Relaxed structures: Pm-3m LiTl(100) on Fm-3m HfC(100)

9 cells of LiTl(100) on 10 of HfC(100), with [001] along [01-2]; the film is strained by +0.7% and +0.7% in the plane and −0.5% along its normal. The learned potential PET-MAD placed the film on the substrate, for up to three pairs of terminations. DFT then relaxed up to 6 Å on each side of the interface, with the rest of the substrate held and the rest of the film rigid, and the same atoms of each slab alone.

The interface (50 C, 50 Hf, 36 Li and 36 Tl atoms), relaxed in r2SCAN+rVV10:
172
Lattice="3.2753 9.826 0 -9.826 3.2753 0 0 0 38.4" pbc="T T F"
C -1.639 1.635 7.544
C -8.19 4.91 7.544
C -4.914 4.91 7.544
C -1.639 4.91 7.544
C 1.636 4.91 7.544
C -4.914 8.185 7.544
C -1.639 8.185 7.544
C 1.636 8.185 7.544
C -4.914 11.461 7.544
C -1.639 11.461 7.544
Hf -0.001 0 7.625
Hf -6.551 3.275 7.625
Hf -3.276 3.275 7.625
Hf -0.001 3.275 7.625
Hf -6.551 6.551 7.625
Hf -3.276 6.551 7.625
Hf -0.001 6.551 7.625
Hf -6.551 9.826 7.625
Hf -3.276 9.826 7.625
Hf -0.001 9.826 7.625
C -6.553 3.273 9.828
C -3.277 3.273 9.828
C -0.002 3.273 9.828
C -6.553 6.548 9.828
C -3.277 6.548 9.828
C -0.002 6.549 9.828
C -6.553 9.824 9.828
C -3.277 9.824 9.828
C -0.002 9.824 9.828
C 3.273 9.824 9.828
Hf -4.912 1.638 9.883
Hf -1.637 1.639 9.883
Hf -8.188 4.914 9.883
Hf -4.912 4.914 9.883
Hf -1.637 4.914 9.883
Hf 1.638 4.914 9.883
Hf -4.912 8.189 9.883
Hf -1.637 8.189 9.883
Hf 1.638 8.189 9.883
Hf -4.912 11.464 9.883
Hf 0 0 12.16
C -4.913 1.638 12.16
C -1.638 1.638 12.16
Hf -6.551 3.275 12.16
Hf -3.275 3.275 12.16
Hf 0 3.275 12.16
C -8.188 4.913 12.16
C -4.913 4.913 12.16
C -1.638 4.913 12.16
C 1.638 4.913 12.16
Hf -6.551 6.551 12.16
Hf -3.275 6.551 12.16
Hf 0 6.551 12.16
C -4.913 8.188 12.16
C -1.638 8.188 12.16
C 1.638 8.188 12.16
Hf -6.551 9.826 12.16
Hf -3.275 9.826 12.16
Hf 0 9.826 12.16
C -4.913 11.464 12.16
Hf -4.918 1.639 14.448
Hf -1.636 1.642 14.45
Hf -4.914 4.909 14.45
Hf -1.631 4.912 14.449
Hf -4.914 8.182 14.449
Hf -1.637 8.188 14.445
Hf 1.639 8.194 14.449
Hf -4.917 11.465 14.45
C -0.002 0.004 14.501
C -6.555 3.273 14.501
C -3.275 3.275 14.497
C 0.004 3.277 14.501
Hf -8.188 4.913 14.456
C -6.549 6.546 14.501
C -3.27 6.546 14.497
C 0.005 6.555 14.498
Hf -8.184 8.187 14.45
C -6.55 9.826 14.497
C -3.279 9.821 14.497
C -0.004 9.83 14.497
Hf -0.01 0.014 16.709
Hf -6.565 3.265 16.709
Hf -3.275 3.275 16.694
Hf 0.014 3.285 16.71
Hf -6.54 6.536 16.709
Hf -3.257 6.531 16.69
Hf 0.02 6.567 16.692
Hf -6.549 9.825 16.694
Hf -3.293 9.808 16.689
Hf -0.016 9.844 16.691
C -1.645 1.651 16.819
C -8.188 4.912 16.824
C -4.905 4.898 16.818
C -1.62 4.916 16.805
C -8.173 8.195 16.819
C -4.908 8.171 16.805
C -1.636 8.188 16.807
C 1.636 8.204 16.803
C -4.926 11.455 16.818
C -1.654 11.46 16.803
Li -1.387 5.059 18.831
Li -4.758 7.93 18.832
Li 1.508 8.436 18.826
Li -1.894 11.323 18.826
Li -1.666 1.855 18.888
Li -4.9 4.699 18.884
Li -8.196 4.912 18.931
Li -7.967 8.206 18.888
Li -5.123 11.44 18.884
Tl -1.637 8.191 19.506
Tl -0.372 0.29 20.726
Tl -6.855 2.924 20.721
Tl 0.281 3.633 20.726
Tl -6.214 6.255 20.723
Tl -3.645 1.699 20.928
Tl -2.945 4.859 20.921
Tl 1.623 6.892 20.925
Tl -5.042 9.468 20.922
Li -0.665 6.004 22.411
Li -3.841 7.18 22.387
Li 0.507 9.2 22.387
Li -2.685 10.351 22.362
Li -8.211 4.91 22.507
Li -1.606 2.673 22.624
Li -4.993 3.881 22.631
Li -7.192 8.129 22.625
Li -5.983 11.515 22.629
Tl -0.578 0.545 24.14
Tl -3.853 1.636 24.14
Tl -7.128 2.728 24.14
Tl 0.514 3.82 24.14
Tl -2.761 4.912 24.14
Tl -6.037 6.004 24.14
Tl 1.606 7.095 24.14
Tl -1.669 8.187 24.14
Tl -4.945 9.279 24.14
Li -1.669 2.728 25.846
Li -4.945 3.82 25.846
Li -8.22 4.912 25.846
Li -0.578 6.003 25.846
Li -3.853 7.095 25.846
Li -7.128 8.187 25.846
Li 0.514 9.279 25.846
Li -2.761 10.371 25.846
Li -6.037 11.463 25.846
Tl -0.581 0.54 27.544
Tl -3.857 1.631 27.544
Tl -7.132 2.723 27.544
Tl 0.51 3.815 27.544
Tl -2.765 4.907 27.544
Tl -6.04 5.999 27.544
Tl 1.602 7.09 27.544
Tl -1.673 8.182 27.544
Tl -4.949 9.274 27.544
Li -1.668 2.722 29.099
Li -4.944 3.814 29.099
Li -8.219 4.906 29.099
Li -0.576 5.998 29.099
Li -3.852 7.089 29.099
Li -7.127 8.181 29.099
Li 0.515 9.273 29.099
Li -2.76 10.365 29.099
Li -6.035 11.456 29.099
Tl -0.578 0.528 30.956
Tl -3.854 1.62 30.956
Tl -7.129 2.712 30.956
Tl 0.513 3.804 30.956
Tl -2.762 4.896 30.956
Tl -6.037 5.987 30.956
Tl 1.605 7.079 30.956
Tl -1.67 8.171 30.956
Tl -4.946 9.263 30.956

The strained slab of Pm-3m LiTl(100) alone (36 Li and 36 Tl atoms), relaxed in r2SCAN+rVV10:
72
Lattice="3.2753 9.826 0 -9.826 3.2753 0 0 0 25.6" pbc="T T F"
Li -1.672 2.723 6.956
Li -4.948 3.814 6.956
Li -8.223 4.906 6.956
Li -0.581 5.998 6.956
Li -3.856 7.09 6.956
Li -7.131 8.181 6.956
Li 0.511 9.273 6.956
Li -2.764 10.365 6.956
Li -6.04 11.457 6.956
Tl -0.58 0.539 8.454
Tl -3.855 1.631 8.454
Tl -7.13 2.723 8.454
Tl 0.512 3.814 8.454
Tl -2.763 4.906 8.454
Tl -6.039 5.998 8.454
Tl 1.604 7.09 8.454
Tl -1.672 8.181 8.454
Tl -4.947 9.273 8.454
Li -1.669 2.723 10.2
Li -4.944 3.815 10.2
Li -8.219 4.907 10.2
Li -0.577 5.998 10.2
Li -3.852 7.09 10.2
Li -7.128 8.182 10.2
Li 0.515 9.274 10.2
Li -2.761 10.366 10.2
Li -6.036 11.457 10.2
Tl -0.575 0.539 11.789
Tl -3.85 1.631 11.789
Tl -7.125 2.723 11.789
Tl 0.517 3.815 11.789
Tl -2.758 4.907 11.789
Tl -6.034 5.998 11.789
Tl 1.609 7.09 11.789
Tl -1.667 8.182 11.789
Tl -4.942 9.274 11.789
Li -1.667 2.723 13.496
Li -4.942 3.815 13.496
Li -8.217 4.907 13.496
Li -0.575 5.998 13.496
Li -3.85 7.09 13.496
Li -7.125 8.182 13.496
Li 0.517 9.274 13.496
Li -2.758 10.365 13.496
Li -6.034 11.457 13.496
Tl -0.579 0.534 15.194
Tl -3.854 1.626 15.194
Tl -7.129 2.718 15.194
Tl 0.513 3.81 15.194
Tl -2.762 4.902 15.194
Tl -6.037 5.993 15.194
Tl 1.605 7.085 15.194
Tl -1.67 8.177 15.194
Tl -4.946 9.269 15.194
Li -1.665 2.717 16.749
Li -4.941 3.809 16.749
Li -8.216 4.9 16.749
Li -0.574 5.992 16.749
Li -3.849 7.084 16.749
Li -7.124 8.176 16.749
Li 0.518 9.268 16.749
Li -2.757 10.359 16.749
Li -6.032 11.451 16.749
Tl -0.575 0.523 18.606
Tl -3.851 1.615 18.606
Tl -7.126 2.707 18.606
Tl 0.516 3.799 18.606
Tl -2.759 4.89 18.606
Tl -6.034 5.982 18.606
Tl 1.608 7.074 18.606
Tl -1.667 8.166 18.606
Tl -4.943 9.258 18.606

The interface (50 C, 50 Hf, 36 Li and 36 Tl atoms), relaxed in r2SCAN+rVV10:
172
Lattice="3.2753 9.826 0 -9.826 3.2753 0 0 0 38.4" pbc="T T F"
C -1.639 1.635 7.399
C -8.19 4.91 7.399
C -4.914 4.91 7.399
C -1.639 4.91 7.399
C 1.636 4.91 7.399
C -4.914 8.185 7.399
C -1.639 8.185 7.399
C 1.636 8.185 7.399
C -4.914 11.461 7.399
C -1.639 11.461 7.399
Hf -0.001 0 7.48
Hf -6.551 3.275 7.48
Hf -3.276 3.275 7.48
Hf -0.001 3.275 7.48
Hf -6.551 6.551 7.48
Hf -3.276 6.551 7.48
Hf -0.001 6.551 7.48
Hf -6.551 9.826 7.48
Hf -3.276 9.826 7.48
Hf -0.001 9.826 7.48
Hf -4.912 1.638 9.738
Hf -1.637 1.639 9.738
C -6.553 3.273 9.683
C -3.277 3.273 9.683
C -0.002 3.273 9.683
Hf -8.188 4.914 9.738
Hf -4.912 4.914 9.738
Hf -1.637 4.914 9.738
Hf 1.638 4.914 9.738
C -6.553 6.548 9.683
C -3.277 6.548 9.683
C -0.002 6.549 9.683
Hf -4.912 8.189 9.738
Hf -1.637 8.189 9.738
Hf 1.638 8.189 9.738
C -6.553 9.824 9.683
C -3.277 9.824 9.683
C -0.002 9.824 9.683
C 3.273 9.824 9.683
Hf -4.912 11.464 9.738
Hf 0 0 12.015
C -4.913 1.638 12.015
C -1.638 1.638 12.015
Hf -6.551 3.275 12.015
Hf -3.275 3.275 12.015
Hf 0 3.275 12.015
C -8.188 4.913 12.015
C -4.913 4.913 12.015
C -1.638 4.913 12.015
C 1.638 4.913 12.015
Hf -6.551 6.551 12.015
Hf -3.275 6.551 12.015
Hf 0 6.551 12.015
C -4.913 8.188 12.015
C -1.638 8.188 12.015
C 1.638 8.188 12.015
Hf -6.551 9.826 12.015
Hf -3.275 9.826 12.015
Hf 0 9.826 12.015
C -4.913 11.464 12.015
Hf -4.913 1.638 14.308
Hf -1.638 1.636 14.305
Hf -8.186 4.913 14.303
Hf -4.911 4.913 14.305
Hf -1.637 4.91 14.303
Hf 1.638 4.913 14.299
Hf -4.913 8.191 14.303
Hf -1.64 8.189 14.305
Hf 1.635 8.188 14.303
Hf -4.913 11.466 14.305
C 0 0 14.356
C -6.547 3.276 14.362
C -3.275 3.272 14.362
C 0 3.273 14.354
C -6.548 6.551 14.354
C -3.275 6.551 14.356
C -0.003 6.55 14.354
C -6.551 9.829 14.354
C -3.276 9.83 14.362
C -0.004 9.826 14.362
Hf 0 0 16.556
C -1.636 1.632 16.644
Hf -6.547 3.279 16.569
Hf -3.271 3.272 16.569
Hf 0.014 3.275 16.555
C -8.182 4.912 16.625
C -4.908 4.914 16.643
C -1.638 4.907 16.626
Hf 0 6.536 16.555
Hf -6.551 6.565 16.554
Hf -3.275 6.55 16.556
C -4.912 8.194 16.625
C -1.643 8.187 16.643
C 1.631 8.189 16.625
Hf -6.565 9.826 16.554
Hf -3.279 9.83 16.568
Hf -0.003 9.822 16.569
C -4.915 11.469 16.643
C -4.913 1.638 16.663
C 1.638 4.912 16.661
Li -8.186 8.186 18.834
Tl -1.43 4.806 19.046
Tl -8.085 5.112 19.043
Tl 1.53 7.981 19.045
Tl -5.112 8.293 19.042
Tl -1.563 1.472 19.103
Tl -4.748 4.99 19.103
Tl -1.799 8.113 19.099
Tl -4.991 11.626 19.1
Tl -4.915 1.639 19.159
Li -2.889 3.062 21.027
Li -6.338 3.673 21.027
Li -0.226 9.441 21.029
Li -3.67 10.05 21.027
Li 0.37 1.656 21.37
Li -1.654 6.19 21.367
Li -4.923 6.934 21.372
Li -6.926 11.489 21.369
Tl -4.92 1.649 22.983
Tl -0.539 3.895 23.01
Tl -7.162 6.032 23.013
Tl 0.598 7.094 23.008
Tl -6.027 9.236 23.009
Tl -1.681 0.595 23.089
Tl -3.863 4.888 23.089
Tl -2.702 8.237 23.092
Tl -4.882 12.535 23.091
Li 0.54 1.651 24.737
Li -2.736 2.743 24.737
Li -6.011 3.834 24.737
Li 1.631 4.926 24.737
Li -1.644 6.018 24.737
Li -4.919 7.11 24.737
Li 2.723 8.201 24.737
Li -0.552 9.293 24.737
Li -3.828 10.385 24.737
Tl -1.644 0.559 26.444
Tl -4.919 1.651 26.444
Tl -8.195 2.743 26.444
Tl -0.552 3.834 26.444
Tl -3.828 4.926 26.444
Tl -7.103 6.018 26.444
Tl 0.54 7.11 26.444
Tl -2.736 8.201 26.444
Tl -6.011 9.293 26.444
Li 0.538 1.654 28.087
Li -2.737 2.746 28.087
Li -6.013 3.838 28.087
Li 1.63 4.93 28.087
Li -1.645 6.021 28.087
Li -4.921 7.113 28.087
Li 2.722 8.205 28.087
Li -0.554 9.297 28.087
Li -3.829 10.389 28.087
Tl -1.652 0.56 29.793
Tl -4.928 1.652 29.793
Tl -8.203 2.744 29.793
Tl -0.561 3.835 29.793
Tl -3.836 4.927 29.793
Tl -7.111 6.019 29.793
Tl 0.531 7.111 29.793
Tl -2.744 8.203 29.793
Tl -6.02 9.294 29.793
Li 0.529 1.65 31.242
Li -2.747 2.742 31.242
Li -6.022 3.834 31.242
Li 1.62 4.926 31.242
Li -1.655 6.017 31.242
Li -4.93 7.109 31.242
Li 2.712 8.201 31.242
Li -0.563 9.293 31.242
Li -3.838 10.384 31.242

The strained slab of Pm-3m LiTl(100) alone (36 Li and 36 Tl atoms), relaxed in r2SCAN+rVV10:
72
Lattice="3.2753 9.826 0 -9.826 3.2753 0 0 0 25.6" pbc="T T F"
Tl -1.643 0.559 6.927
Tl -4.919 1.654 6.927
Tl -8.193 2.745 6.927
Tl -0.55 3.837 6.927
Tl -3.824 4.929 6.927
Tl -7.1 6.021 6.926
Tl 0.541 7.111 6.927
Tl -2.733 8.203 6.927
Tl -6.009 9.296 6.927
Li 0.542 1.653 8.743
Li -2.734 2.744 8.743
Li -6.009 3.838 8.744
Li 1.633 4.929 8.745
Li -1.641 6.02 8.746
Li -4.917 7.112 8.744
Li 2.726 8.204 8.745
Li -0.55 9.296 8.745
Li -3.826 10.387 8.744
Tl -1.641 0.563 10.408
Tl -4.917 1.654 10.408
Tl -8.192 2.746 10.408
Tl -0.55 3.837 10.408
Tl -3.825 4.929 10.408
Tl -7.101 6.022 10.408
Tl 0.542 7.114 10.408
Tl -2.733 8.205 10.408
Tl -6.008 9.296 10.408
Li 0.543 1.655 12.111
Li -2.732 2.747 12.111
Li -6.008 3.839 12.111
Li 1.635 4.931 12.111
Li -1.641 6.022 12.111
Li -4.916 7.114 12.111
Li 2.727 8.206 12.111
Li -0.549 9.298 12.111
Li -3.824 10.389 12.111
Tl -1.641 0.563 13.818
Tl -4.916 1.655 13.818
Tl -8.191 2.747 13.818
Tl -0.549 3.839 13.818
Tl -3.824 4.931 13.818
Tl -7.099 6.022 13.818
Tl 0.543 7.114 13.818
Tl -2.732 8.206 13.818
Tl -6.008 9.298 13.818
Li 0.541 1.659 15.462
Li -2.734 2.751 15.462
Li -6.009 3.842 15.462
Li 1.633 4.934 15.462
Li -1.642 6.026 15.462
Li -4.918 7.118 15.462
Li 2.725 8.21 15.462
Li -0.55 9.301 15.462
Li -3.826 10.393 15.462
Tl -1.649 0.565 17.167
Tl -4.924 1.656 17.167
Tl -8.2 2.748 17.167
Tl -0.557 3.84 17.167
Tl -3.833 4.932 17.167
Tl -7.108 6.023 17.167
Tl 0.535 7.115 17.167
Tl -2.741 8.207 17.167
Tl -6.016 9.299 17.167
Li 0.532 1.655 18.616
Li -2.743 2.746 18.616
Li -6.019 3.838 18.616
Li 1.624 4.93 18.616
Li -1.651 6.022 18.616
Li -4.927 7.114 18.616
Li 2.716 8.205 18.616
Li -0.56 9.297 18.616
Li -3.835 10.389 18.616
